Relaxed point defects in Mo2SeTe3 (R3m)

Each is one defect in a periodic cell, named by the atoms that it adds and removes. Nearby atoms may have rearranged, and its site needn't be the most stable one. Unless it was free, the lattice is the bulk crystal's, which may come from another functional.

Te in place of one Mo atom (Mo31Se16Te49, charge +1, atomic moments summing to 0.8 μB), relaxed in r2SCAN+rVV10:
96
Lattice="-1.7414 -9.0485 0 -8.7069 3.0162 0 3.4828 2.0108 -27.8994" pbc="T T T"
Mo -6.965 -4.022 -27.872
Mo -3.483 -4.022 -27.871
Mo 0 -4.022 -27.871
Mo -5.224 -1.005 -27.871
Mo -1.741 -1.005 -27.871
Mo 1.742 -1.005 -27.872
Mo -3.483 2.011 -27.871
Mo 0 2.011 -27.872
Se 0 -6.032 -26.267
Se -5.224 -3.016 -26.267
Se -1.741 -3.016 -26.267
Se 1.742 -3.016 -26.267
Se -3.483 0 -26.267
Se 0.001 0 -26.267
Se -5.224 3.016 -26.267
Se -1.741 3.016 -26.267
Te -5.227 -5.028 -22.968
Te -1.746 -5.029 -22.967
Te -6.967 -2.014 -22.968
Te -3.488 -2.014 -22.968
Te -0.005 -2.014 -22.968
Te -5.228 1.001 -22.967
Te -1.746 1.001 -22.968
Te 1.738 1.003 -22.967
Mo 0.001 -6.03 -21.146
Mo -5.223 -3.016 -21.14
Mo -1.746 -3.015 -21.144
Mo 1.738 -3.018 -21.145
Mo -3.484 -0.005 -21.144
Mo -0.003 -0.003 -21.144
Mo -5.222 3.014 -21.146
Mo -1.744 3.014 -21.145
Te -5.225 -5.03 -19.325
Te -1.747 -5.029 -19.333
Te -6.968 -2.011 -19.325
Te -3.485 -2.013 -19.315
Te -0.005 -2.012 -19.329
Te -5.228 1.001 -19.333
Te -1.745 1 -19.33
Te 1.742 1.005 -19.336
Te -1.674 -7.067 -15.896
Te -6.952 2.076 -15.897
Te -3.486 -4.267 -15.789
Te -6.949 -4.017 -15.754
Te -0.076 -3.978 -15.813
Te -5.436 -0.892 -15.789
Te -1.533 -0.89 -15.759
Te -3.478 1.916 -15.814
Mo -5.297 -5.2 -13.954
Mo -7.147 -1.994 -13.954
Te -3.522 -2.038 -13.984
Mo 0.225 -1.998 -13.952
Mo -1.614 1.187 -13.952
Mo -1.651 -5.185 -13.948
Mo 1.691 0.972 -13.95
Mo -5.311 1.156 -13.948
Te -6.95 -4.017 -12.155
Te -1.551 -0.9 -12.163
Te -3.484 -4.245 -12.134
Te -0.063 -3.982 -12.091
Te -5.415 -0.902 -12.133
Te -3.476 1.929 -12.091
Te -1.677 -7.067 -12.012
Te -6.955 2.075 -12.012
Te -6.956 -6.031 -8.589
Te -3.475 -6.033 -8.588
Te -8.699 -3.011 -8.589
Te -5.217 -3.013 -8.598
Te -1.741 -3.012 -8.591
Te -6.961 0.004 -8.587
Te -3.477 -0.004 -8.591
Te 0.006 0.001 -8.572
Mo -5.215 -7.037 -6.77
Mo -1.731 -7.028 -6.767
Mo -6.953 -4.016 -6.773
Mo -3.477 -4.022 -6.774
Mo -8.7 -1.001 -6.77
Mo -5.22 -1.003 -6.774
Mo -1.736 -1.004 -6.766
Mo -6.95 2.013 -6.767
Te -6.955 -6.028 -4.947
Te -3.477 -6.03 -4.945
Te -8.696 -3.012 -4.947
Te -5.217 -3.014 -4.949
Te -1.738 -3.017 -4.948
Te -6.96 0.002 -4.945
Te -3.481 0.001 -4.947
Te 0.008 0.004 -4.948
Se -3.483 -8.043 -1.578
Se -8.707 -5.027 -1.578
Se -5.224 -5.027 -1.578
Se -1.741 -5.027 -1.578
Se -6.965 -2.011 -1.578
Se -3.483 -2.011 -1.578
Se -8.707 1.005 -1.578
Se -5.224 1.006 -1.578

Te in place of one Mo atom (Mo31Se16Te49, charge -1, atomic moments summing to 0.9 μB), loosely relaxed in r2SCAN+rVV10:
96
Lattice="-1.7414 -9.0485 0 -8.7069 3.0162 0 3.4828 2.0108 -27.8994" pbc="T T T"
Mo -1.682 -0.99 -27.896
Mo -3.516 1.892 -27.896
Se 1.761 -3.078 -26.291
Se -1.662 -2.94 -26.253
Se -3.417 -0.048 -26.269
Se 0.044 0.036 -26.313
Se -5.243 2.845 -26.299
Se -1.882 3.064 -26.312
Se -0.321 -5.938 -26.204
Se -4.969 -2.931 -26.228
Te -5.232 -5.025 -22.974
Te -1.753 -5.019 -22.96
Te -6.966 -2.015 -22.974
Te -3.48 -2.007 -22.954
Te 0.003 -2.008 -22.97
Te -5.22 0.999 -22.974
Te -1.742 1.009 -22.971
Te 1.743 1.007 -22.977
Mo 0 -6.03 -21.148
Mo -5.224 -3.016 -21.142
Mo -1.735 -3.01 -21.137
Mo 1.747 -3.016 -21.147
Mo -3.479 0.006 -21.138
Mo 0.005 0.006 -21.147
Mo -5.224 3.014 -21.15
Mo -1.746 3.021 -21.143
Te -5.229 -5.028 -19.325
Te -1.744 -5.026 -19.326
Te -6.968 -2.009 -19.328
Te -3.483 -2.009 -19.323
Te 0.006 -2.005 -19.326
Te -5.226 1.007 -19.326
Te -1.737 1.009 -19.325
Te 1.744 1.008 -19.331
Te -1.741 -7.037 -15.767
Te -6.964 -4.021 -15.768
Te -3.483 -4.022 -15.767
Te 0.001 -4.021 -15.769
Te -5.225 -1.005 -15.767
Te -1.74 -1.005 -15.768
Te -6.965 2.011 -15.767
Te -3.481 2.012 -15.769
Mo -8.704 -5.025 -13.945
Mo -5.221 -5.026 -13.944
Mo -1.738 -5.025 -13.946
Mo -6.963 -2.009 -13.945
Mo -3.48 -2.009 -13.945
Mo 0.003 -2.009 -13.945
Mo -5.22 1.008 -13.946
Mo -1.739 1.007 -13.945
Te -1.741 -7.036 -12.125
Te -6.965 -4.021 -12.123
Te -3.481 -4.022 -12.125
Te 0 -4.022 -12.124
Te -5.224 -1.004 -12.125
Te -1.741 -1.005 -12.123
Te -6.964 2.011 -12.125
Te -3.483 2.011 -12.124
Te -6.968 -6.038 -8.563
Te -3.479 -6.036 -8.567
Te -8.708 -3.017 -8.564
Te -5.227 -3.02 -8.569
Te -1.741 -3.016 -8.566
Te -6.97 0.001 -8.565
Te -3.482 -0.005 -8.566
Te -0.001 -0.005 -8.562
Mo -3.478 -4.021 -6.751
Mo -5.227 -1.005 -6.752
Mo -5.219 -7.041 -6.749
Mo -1.737 -7.042 -6.745
Mo -6.964 -4.023 -6.746
Mo -8.707 -1.003 -6.743
Mo -1.74 -1.008 -6.741
Mo -6.967 2.007 -6.739
Te -6.96 -6.037 -4.928
Te -3.48 -6.033 -4.932
Te -8.707 -3.016 -4.925
Te -5.222 -3.015 -4.93
Te -1.745 -3.019 -4.917
Te -6.967 -0.007 -4.918
Te -3.492 -0.004 -4.927
Te -0.002 -0.002 -4.909
Se -3.829 -7.934 -1.715
Se -8.428 -4.927 -1.69
Se -1.722 -5.09 -1.611
Se -5.142 -4.946 -1.646
Se -6.896 -2.058 -1.628
Se -3.439 -1.976 -1.587
Se -8.724 0.817 -1.613
Se -5.375 1.053 -1.587
Te -1.806 -8.512 -0.019
Mo -6.797 -5.958 -0.001
Mo -3.517 -5.99 0
Mo -1.745 -3.118 0.001
Mo -8.611 -2.99 0
Mo -3.669 0.05 -0.003

Mo in place of one Se atom (Mo33Se15Te48, charge +2), relaxed in r2SCAN+rVV10:
96
Lattice="-1.7414 -9.0485 0 -8.7069 3.0162 0 3.4828 2.0108 -27.8994" pbc="T T T"
Se -0.015 -0.008 -26.588
Se 0.025 -6.006 -26.314
Se -1.766 -3.06 -26.315
Se 1.742 -3.062 -26.286
Se -5.241 -3.024 -26.334
Se -3.535 0.002 -26.315
Se -5.188 3.027 -26.312
Se -1.781 3.041 -26.287
Te -5.213 -5.015 -23.06
Te -1.729 -5.016 -23.062
Te -6.952 -2.003 -23.06
Te -3.47 -2.001 -23.066
Te 0.012 -1.993 -23.067
Te -5.211 1.016 -23.062
Te -1.721 1.009 -23.067
Te 1.75 1.013 -23.068
Mo 0.015 -6.025 -21.248
Mo -5.207 -3.004 -21.244
Mo -1.726 -3.002 -21.248
Mo 1.753 -3.004 -21.248
Mo -3.465 0.01 -21.249
Mo 0.016 0.011 -21.24
Mo -5.213 3.03 -21.248
Mo -1.727 3.024 -21.249
Te -5.211 -5.019 -19.426
Te -1.728 -5.017 -19.429
Te -6.954 -2 -19.426
Te -3.468 -2 -19.424
Te 0.013 -2.002 -19.423
Te -5.21 1.015 -19.429
Te -1.729 1.015 -19.424
Te 1.755 1.016 -19.422
Te -1.752 -7.043 -15.776
Te -6.976 -4.027 -15.776
Te -3.493 -4.028 -15.777
Te -0.009 -4.026 -15.778
Te -5.235 -1.01 -15.777
Te -1.751 -1.01 -15.775
Te -6.976 2.004 -15.776
Te -3.492 2.006 -15.778
Mo -5.233 -5.032 -13.948
Mo -1.749 -5.03 -13.949
Mo -6.975 -2.015 -13.948
Mo -3.492 -2.015 -13.949
Mo -0.009 -2.016 -13.948
Mo -5.231 1.002 -13.949
Mo -1.751 1.001 -13.948
Mo 1.732 1.001 -13.949
Te -1.752 -7.041 -12.123
Te -6.977 -4.028 -12.12
Te -3.492 -4.027 -12.123
Te -0.01 -4.027 -12.12
Te -5.235 -1.01 -12.123
Te -1.753 -1.012 -12.12
Te -6.974 2.005 -12.123
Te -3.493 2.005 -12.12
Te -5.221 -3.012 -8.452
Te 0.006 0.005 -8.461
Te -6.957 -6.023 -8.442
Te -3.489 -6.03 -8.442
Te -8.697 -3.01 -8.442
Te -1.743 -3.016 -8.448
Te -6.968 -0.003 -8.441
Te -3.485 0.003 -8.448
Mo -5.225 -7.044 -6.611
Mo -1.734 -7.036 -6.629
Mo -6.943 -4.006 -6.611
Mo -3.485 -4.007 -6.62
Mo -8.715 -1 -6.611
Mo -5.214 -1.011 -6.62
Mo -1.735 -0.999 -6.632
Mo -6.962 2.02 -6.628
Te -6.967 -6.027 -4.81
Te -3.478 -6.031 -4.818
Te -8.706 -3.017 -4.81
Te -5.195 -2.997 -4.775
Te -1.767 -2.989 -4.797
Te -6.964 0.006 -4.818
Te -3.474 -0.031 -4.797
Te 0.005 0.005 -4.816
Se -1.753 -5.053 -1.663
Se -5.254 1.011 -1.663
Se -3.473 -8.024 -1.647
Se -5.249 -5.066 -1.649
Se -8.732 -5.04 -1.629
Se -7.013 -2.01 -1.649
Se -8.687 1.006 -1.647
Mo -3.475 -2.007 -1.294
Mo -5.39 -3.111 -0.064
Mo -7.007 -6.052 -0.025
Mo -3.466 -6.018 -0.033
Mo -1.595 -3.134 -0.034
Mo -8.747 -3.039 -0.025
Mo -6.946 0.009 -0.033
Mo -0.007 -0.004 -0.036
Mo -3.514 0.186 -0.036

Mo in place of one Se atom (Mo33Se15Te48, charge -2), relaxed in r2SCAN+rVV10:
96
Lattice="-1.7414 -9.0485 0 -8.7069 3.0162 0 3.4828 2.0108 -27.8994" pbc="T T T"
Mo -2.141 -1.257 -27.848
Se -0.147 -0.081 -26.655
Se 0.1 -6.012 -26.363
Se -5.187 -3.007 -26.421
Se 1.664 -2.948 -26.439
Se -1.727 2.897 -26.434
Se -5.187 3.069 -26.392
Se -1.799 -3.207 -26.307
Se -3.667 0.032 -26.318
Te -5.208 -5.022 -23.044
Te -1.727 -5.03 -23.03
Te -6.948 -2.003 -23.042
Te -3.466 -2.005 -23.037
Te 0.012 -1.999 -23.036
Te -5.215 1.015 -23.031
Te -1.724 1.005 -23.035
Te 1.753 1.008 -23.042
Mo 0.025 -6.029 -21.209
Mo -5.207 -3.011 -21.21
Mo -1.723 -3.011 -21.208
Mo 1.756 -3.01 -21.206
Mo -3.466 0.008 -21.207
Mo 0.021 0.009 -21.198
Mo -5.205 3.03 -21.208
Mo -1.728 3.019 -21.206
Te -5.207 -5.02 -19.384
Te -1.724 -5.025 -19.389
Te -6.947 -2.006 -19.386
Te -3.467 -2.008 -19.388
Te 0.014 -2.008 -19.382
Te -5.21 1.013 -19.387
Te -1.728 1.01 -19.382
Te 1.763 1.013 -19.38
Te -1.732 -7.03 -15.74
Te -6.955 -4.014 -15.743
Te -3.474 -4.015 -15.742
Te 0.009 -4.015 -15.74
Te -5.214 -0.998 -15.742
Te -1.732 -0.998 -15.739
Te -6.954 2.018 -15.741
Te -3.473 2.018 -15.741
Mo -8.691 -5.017 -13.914
Mo -5.211 -5.018 -13.914
Mo -1.73 -5.017 -13.913
Mo -6.95 -2.002 -13.914
Mo -3.472 -2.003 -13.913
Mo 0.015 -2.002 -13.913
Mo -5.208 1.015 -13.913
Mo -1.73 1.016 -13.912
Te -1.731 -7.03 -12.089
Te -6.956 -4.014 -12.089
Te -3.475 -4.015 -12.087
Te 0.01 -4.015 -12.088
Te -5.215 -0.998 -12.087
Te -1.733 -0.999 -12.09
Te -6.953 2.018 -12.089
Te -3.473 2.019 -12.085
Te -6.959 -6.022 -8.469
Te -3.489 -6.034 -8.478
Te -8.696 -3.016 -8.468
Te -5.225 -3.016 -8.483
Te -1.741 -3.022 -8.488
Te -6.97 -0.004 -8.477
Te -3.487 0.003 -8.489
Te 0.004 0.003 -8.495
Mo -5.222 -7.046 -6.652
Mo -1.74 -7.04 -6.666
Mo -3.481 -4.012 -6.663
Mo -8.714 -1 -6.652
Mo -5.213 -1.008 -6.663
Mo -1.738 -1.003 -6.68
Mo -6.964 2.015 -6.666
Mo -6.944 -4.01 -6.64
Te 0 -0.001 -4.85
Te -6.967 -6.037 -4.837
Te -3.482 -6.032 -4.848
Te -8.713 -3.017 -4.839
Te -5.185 -2.994 -4.81
Te -1.759 -2.993 -4.835
Te -6.964 0.001 -4.85
Te -3.471 -0.029 -4.834
Se -3.391 -8.025 -1.745
Se -5.272 -5.1 -1.692
Se -8.664 -5.016 -1.673
Se -1.826 -4.963 -1.705
Se -7.038 -2.03 -1.695
Se -5.198 0.874 -1.694
Se -8.659 1.064 -1.745
Mo -3.663 -2.059 -1.279
Mo -1.643 -2.928 -0.172
Mo -6.955 -6.136 -0.089
Mo -3.531 -6.069 -0.103
Mo -10.397 -6.003 -0.111
Mo -8.778 -2.973 -0.094
Mo -7.026 -0.041 -0.108
Mo -3.318 0.073 -0.138

Mo in place of one Se atom (Mo33Se15Te48, charge +1, atomic moments summing to 0.9 μB), loosely relaxed in r2SCAN+rVV10:
96
Lattice="-1.7414 -9.0485 0 -8.7069 3.0162 0 3.4828 2.0108 -27.8994" pbc="T T T"
Se -0.007 -0.003 -26.559
Se 0.028 -6.006 -26.291
Se -1.758 -3.051 -26.3
Se 1.746 -3.067 -26.263
Se -5.234 -3.021 -26.316
Se -3.522 0.006 -26.3
Se -5.189 3.03 -26.291
Se -1.784 3.047 -26.264
Te -5.213 -5.016 -23.052
Te -1.729 -5.019 -23.054
Te -6.952 -2.005 -23.051
Te -3.47 -2.003 -23.057
Te 0.011 -1.994 -23.062
Te -5.212 1.013 -23.054
Te -1.722 1.008 -23.061
Te 1.75 1.011 -23.062
Mo 0.015 -6.027 -21.239
Mo -5.206 -3.005 -21.236
Mo -1.725 -3.003 -21.241
Mo 1.752 -3.006 -21.24
Mo -3.464 0.009 -21.241
Mo 0.017 0.011 -21.234
Mo -5.213 3.028 -21.24
Mo -1.727 3.023 -21.24
Te -5.211 -5.02 -19.416
Te -1.728 -5.018 -19.419
Te -6.953 -2.002 -19.415
Te -3.466 -2.001 -19.414
Te 0.012 -2.002 -19.415
Te -5.21 1.014 -19.419
Te -1.729 1.015 -19.415
Te 1.755 1.014 -19.411
Te -1.751 -7.04 -15.768
Te -6.976 -4.024 -15.769
Te -3.492 -4.026 -15.769
Te -0.009 -4.023 -15.77
Te -5.234 -1.008 -15.769
Te -1.752 -1.008 -15.769
Te -6.975 2.007 -15.768
Te -3.491 2.009 -15.771
Mo -5.232 -5.03 -13.944
Mo -1.748 -5.028 -13.945
Mo -6.974 -2.013 -13.944
Mo -3.491 -2.013 -13.944
Mo -0.008 -2.013 -13.943
Mo -5.23 1.004 -13.945
Mo -1.75 1.003 -13.943
Mo 1.733 1.003 -13.944
Te -1.751 -7.039 -12.122
Te -6.976 -4.026 -12.118
Te -3.492 -4.025 -12.122
Te -0.009 -4.025 -12.119
Te -5.234 -1.007 -12.122
Te -1.752 -1.01 -12.118
Te -6.973 2.007 -12.122
Te -3.491 2.008 -12.119
Te -6.963 -6.027 -8.479
Te -3.494 -6.034 -8.482
Te -8.703 -3.013 -8.478
Te -5.225 -3.015 -8.485
Te -1.749 -3.017 -8.483
Te -6.975 -0.006 -8.483
Te -3.489 -0.002 -8.483
Te 0 0.002 -8.498
Mo -1.74 -7.039 -6.662
Mo -3.489 -4.014 -6.653
Mo -5.222 -1.012 -6.654
Mo -1.738 -1.002 -6.662
Mo -6.967 2.015 -6.663
Mo -5.229 -7.048 -6.645
Mo -6.951 -4.011 -6.646
Mo -8.72 -1.001 -6.645
Te -6.972 -6.032 -4.844
Te -3.484 -6.036 -4.846
Te -8.711 -3.019 -4.845
Te -5.203 -3.002 -4.814
Te -1.772 -2.995 -4.828
Te -6.972 0.004 -4.847
Te -3.481 -0.035 -4.827
Te 0.004 0.004 -4.845
Se -3.476 -8.031 -1.626
Se -5.241 -5.06 -1.632
Se -1.752 -5.054 -1.642
Se -8.725 -5.036 -1.612
Se -7.003 -2.007 -1.632
Se -8.694 1.007 -1.626
Se -5.254 1.012 -1.642
Mo -3.455 -1.994 -1.259
Mo -7.003 -6.05 -0.007
Mo -3.46 -6.021 -0.014
Mo -5.378 -3.104 -0.049
Mo -1.588 -3.144 -0.004
Mo -8.742 -3.038 -0.007
Mo -6.945 0.017 -0.015
Mo -0.002 0 -0.019
Mo -3.518 0.198 -0.005

Mo in place of one Se atom (Mo33Se15Te48, charge -1, atomic moments summing to 0.9 μB), loosely relaxed in r2SCAN+rVV10:
96
Lattice="-1.7414 -9.0485 0 -8.7069 3.0162 0 3.4828 2.0108 -27.8994" pbc="T T T"
Mo -2.138 -1.244 -27.863
Se -0.14 -0.076 -26.659
Se 0.093 -6.01 -26.375
Se -5.192 -3.006 -26.423
Se 1.671 -2.96 -26.425
Se -1.734 2.915 -26.418
Se -5.189 3.064 -26.398
Se -1.796 -3.204 -26.314
Se -3.667 0.035 -26.315
Te -5.208 -5.021 -23.037
Te -1.727 -5.029 -23.028
Te -6.948 -2.003 -23.035
Te -3.466 -2.005 -23.035
Te 0.011 -2 -23.034
Te -5.215 1.014 -23.028
Te -1.724 1.004 -23.033
Te 1.751 1.008 -23.037
Mo 0.021 -6.029 -21.206
Mo -5.203 -3.008 -21.207
Mo -1.723 -3.01 -21.207
Mo 1.755 -3.008 -21.205
Mo -3.466 0.007 -21.206
Mo 0.018 0.007 -21.197
Mo -5.208 3.028 -21.206
Mo -1.726 3.018 -21.205
Te -5.207 -5.02 -19.386
Te -1.725 -5.024 -19.388
Te -6.947 -2.006 -19.386
Te -3.465 -2.006 -19.385
Te 0.014 -2.008 -19.381
Te -5.21 1.013 -19.386
Te -1.728 1.011 -19.381
Te 1.761 1.012 -19.38
Te -1.731 -7.029 -15.738
Te -6.954 -4.014 -15.739
Te -3.471 -4.014 -15.739
Te 0.011 -4.014 -15.738
Te -5.213 -0.997 -15.738
Te -1.73 -0.997 -15.738
Te -6.954 2.018 -15.738
Te -3.472 2.018 -15.738
Mo -8.693 -5.018 -13.913
Mo -5.21 -5.018 -13.913
Mo -1.727 -5.017 -13.912
Mo -6.952 -2.001 -13.913
Mo -3.469 -2.002 -13.913
Mo 0.014 -2.002 -13.912
Mo -5.21 1.015 -13.912
Mo -1.728 1.015 -13.912
Te -1.73 -7.029 -12.09
Te -6.955 -4.014 -12.091
Te -3.472 -4.014 -12.089
Te 0.011 -4.014 -12.088
Te -5.213 -0.998 -12.09
Te -1.731 -0.998 -12.09
Te -6.953 2.018 -12.089
Te -3.472 2.019 -12.088
Te -6.958 -6.022 -8.47
Te -3.487 -6.034 -8.476
Te -8.694 -3.017 -8.47
Te -5.224 -3.017 -8.483
Te -1.738 -3.022 -8.488
Te -6.968 -0.004 -8.477
Te -3.485 0.004 -8.486
Te 0.007 0.003 -8.496
Mo -5.223 -7.046 -6.652
Mo -1.735 -7.04 -6.668
Mo -3.48 -4.012 -6.665
Mo -8.712 -1.002 -6.654
Mo -5.214 -1.01 -6.664
Mo -1.733 -1.004 -6.681
Mo -6.963 2.016 -6.668
Mo -6.944 -4.011 -6.641
Te -3.48 -6.032 -4.854
Te -6.963 0.001 -4.853
Te 0.002 -0.001 -4.853
Te -6.967 -6.037 -4.839
Te -8.71 -3.018 -4.841
Te -5.185 -2.995 -4.812
Te -1.757 -2.994 -4.838
Te -3.469 -0.03 -4.838
Se -3.402 -8.026 -1.735
Se -5.274 -5.107 -1.693
Se -8.671 -5.017 -1.677
Se -1.815 -4.977 -1.719
Se -7.045 -2.025 -1.699
Se -5.207 0.888 -1.708
Se -8.663 1.054 -1.738
Mo -3.673 -2.069 -1.289
Mo -1.646 -2.963 -0.164
Mo -6.967 -6.132 -0.09
Mo -3.51 -6.055 -0.104
Mo -10.4 -6.006 -0.111
Mo -8.78 -2.976 -0.093
Mo -7.007 -0.034 -0.105
Mo -3.355 0.084 -0.131

Mo in place of one Te atom (Mo33Se16Te47, charge +2), loosely relaxed in r2SCAN+rVV10:
96
Lattice="-1.7414 -9.0485 0 -8.7069 3.0162 0 3.4828 2.0108 -27.8994" pbc="T T T"
Mo 1.737 -7.038 -27.872
Mo -3.486 -4.022 -27.872
Mo -0.004 -4.022 -27.873
Mo -5.228 -1.006 -27.872
Mo -1.745 -1.006 -27.872
Mo 1.737 -1.006 -27.873
Mo -3.487 2.01 -27.873
Mo -0.004 2.01 -27.873
Se -0.004 -6.033 -26.266
Se -5.228 -3.017 -26.265
Se -1.745 -3.017 -26.265
Se 1.737 -3.017 -26.266
Se -3.486 0 -26.265
Se -0.003 0 -26.266
Se -5.228 3.015 -26.266
Se -1.745 3.016 -26.266
Te -5.227 -5.028 -22.886
Te -1.746 -5.028 -22.881
Te -6.968 -2.012 -22.887
Te -3.478 -2.008 -22.889
Te 0.006 -2.004 -22.879
Te -5.228 1.003 -22.88
Te -1.732 1.008 -22.879
Te 1.741 1.006 -22.881
Mo 0.004 -6.03 -21.057
Mo -5.222 -3.014 -21.064
Mo -1.734 -3.013 -21.059
Mo -3.476 0.005 -21.059
Mo -5.221 3.019 -21.057
Mo 1.743 -3.022 -21.049
Mo 0.012 0.008 -21.045
Mo -1.746 3.022 -21.049
Te -3.479 -2.009 -19.255
Te -5.245 -5.01 -19.238
Te -1.742 -5.02 -19.248
Te -6.961 -2.035 -19.239
Te 0.003 -2.012 -19.241
Te -5.219 1.002 -19.249
Te -1.741 1.009 -19.241
Te 1.766 1.02 -19.234
Te -1.662 -7.008 -15.814
Te 0.02 -4.056 -15.785
Te -3.552 -3.993 -15.82
Te -5.235 -1.079 -15.82
Te -1.729 -0.996 -15.837
Te -3.506 2.046 -15.787
Te -6.903 2.068 -15.814
Mo -6.936 -4.002 -15.659
Mo -1.788 -5.01 -13.98
Mo -8.542 -4.93 -14.004
Mo -5.352 -4.923 -13.984
Mo -6.938 -2.171 -13.982
Mo -3.456 -1.994 -13.985
Mo 0.023 -1.964 -14.001
Mo -5.235 0.958 -13.981
Mo -1.693 1.004 -14.001
Te -1.727 -7.015 -12.175
Te -0.005 -4.009 -12.197
Te -1.706 -0.983 -12.164
Te -6.94 2.016 -12.174
Te -3.478 2.001 -12.198
Te -3.494 -3.99 -12.148
Te -5.203 -1.028 -12.146
Te -6.96 -4.019 -11.964
Te -3.493 -6.042 -8.66
Te -1.752 -3.024 -8.659
Te -6.98 -0.002 -8.66
Te -3.495 -0.005 -8.659
Te -0.008 -0.004 -8.655
Te -6.979 -6.043 -8.648
Te -8.724 -3.022 -8.649
Te -5.232 -3.02 -8.646
Mo -5.232 -7.045 -6.84
Mo -1.757 -7.043 -6.837
Mo -6.979 -4.029 -6.839
Mo -3.488 -4.033 -6.842
Mo -8.717 -1.008 -6.84
Mo -5.237 -1.003 -6.842
Mo -1.755 -1.013 -6.846
Mo -6.978 2.002 -6.837
Te -6.98 -6.04 -5.015
Te -3.499 -6.041 -5.011
Te -8.722 -3.024 -5.015
Te -5.237 -3.023 -5.018
Te -1.756 -3.022 -5.017
Te -6.982 -0.009 -5.012
Te -3.495 -0.01 -5.017
Te -0.019 -0.01 -5.015
Se -3.487 -8.044 -1.581
Se -8.711 -5.028 -1.581
Se -5.228 -5.027 -1.581
Se -1.746 -5.028 -1.581
Se -6.969 -2.012 -1.581
Se -3.487 -2.012 -1.581
Se -8.711 1.005 -1.581
Se -5.228 1.005 -1.581

Mo in place of one Te atom (Mo33Se16Te47, charge +1, atomic moments summing to 0.8 μB), loosely relaxed in r2SCAN+rVV10:
96
Lattice="-1.7414 -9.0485 0 -8.7069 3.0162 0 3.4828 2.0108 -27.8994" pbc="T T T"
Mo -3.489 -4.023 -27.871
Mo -0.007 -4.023 -27.871
Mo -5.231 -1.007 -27.871
Mo -1.748 -1.007 -27.87
Mo 1.735 -1.007 -27.871
Mo -3.489 2.009 -27.871
Mo -0.007 2.009 -27.871
Mo 3.476 2.009 -27.871
Se -0.007 -6.034 -26.264
Se -5.23 -3.017 -26.264
Se -1.747 -3.018 -26.264
Se 1.735 -3.017 -26.264
Se -3.489 -0.001 -26.264
Se -0.005 -0.001 -26.265
Se -5.231 3.014 -26.264
Se -1.747 3.015 -26.265
Te -5.22 -5.025 -22.915
Te -1.739 -5.022 -22.914
Te -6.962 -2.007 -22.915
Te -3.472 -2.004 -22.919
Te 0.01 -2.002 -22.907
Te -5.219 1.006 -22.915
Te -1.729 1.01 -22.908
Te 1.749 1.012 -22.918
Mo 0.008 -6.029 -21.091
Mo -5.216 -3.011 -21.095
Mo -1.733 -3.007 -21.089
Mo 1.75 -3.018 -21.084
Mo -3.471 0.004 -21.09
Mo 0.02 0.012 -21.081
Mo -5.218 3.023 -21.092
Mo -1.739 3.025 -21.084
Te -5.235 -5.012 -19.271
Te -1.739 -5.019 -19.277
Te -6.959 -2.026 -19.27
Te -3.478 -2.007 -19.275
Te 0.007 -2.005 -19.27
Te -5.216 1.005 -19.278
Te -1.733 1.01 -19.271
Te 1.768 1.021 -19.261
Te -1.682 -7.015 -15.819
Te 0.015 -4.055 -15.808
Te -3.537 -4.011 -15.827
Te -5.242 -1.057 -15.827
Te -1.743 -1.004 -15.817
Te -3.506 2.041 -15.81
Te -6.917 2.052 -15.819
Mo -6.946 -4.011 -15.551
Mo -8.633 -4.984 -13.989
Mo -5.258 -4.991 -13.969
Mo -1.765 -5.015 -13.979
Mo -6.95 -2.06 -13.97
Mo -3.488 -2.013 -13.987
Mo 0.022 -1.99 -14.002
Mo -5.225 0.98 -13.979
Mo -1.715 1.017 -14.002
Te -1.746 -7.019 -12.16
Te -0.014 -4.006 -12.161
Te -1.718 -0.991 -12.185
Te -6.952 1.999 -12.16
Te -3.478 1.991 -12.16
Te -6.96 -4.019 -12.058
Te -3.48 -4 -12.129
Te -5.204 -1.014 -12.129
Te -6.979 -6.039 -8.63
Te -3.494 -6.038 -8.631
Te -8.721 -3.022 -8.63
Te -5.233 -3.021 -8.627
Te -1.752 -3.019 -8.634
Te -6.977 -0.005 -8.63
Te -3.491 -0.007 -8.633
Te -0.009 -0.003 -8.636
Mo -5.233 -7.043 -6.814
Mo -1.752 -7.043 -6.813
Mo -6.976 -4.027 -6.813
Mo -3.49 -4.026 -6.814
Mo -8.716 -1.009 -6.814
Mo -5.233 -1.008 -6.813
Mo -1.748 -1.008 -6.814
Mo -6.977 2.006 -6.813
Te -6.977 -6.039 -4.992
Te -3.495 -6.038 -4.992
Te -8.718 -3.022 -4.991
Te -5.236 -3.023 -4.993
Te -1.752 -3.021 -4.992
Te -6.977 -0.006 -4.992
Te -3.492 -0.006 -4.992
Te -0.011 -0.005 -4.99
Se -3.489 -8.045 -1.58
Se -8.713 -5.029 -1.58
Se -5.231 -5.028 -1.579
Se -1.748 -5.029 -1.58
Se -6.972 -2.013 -1.579
Se -3.489 -2.013 -1.58
Se -8.713 1.004 -1.579
Se -5.231 1.004 -1.58
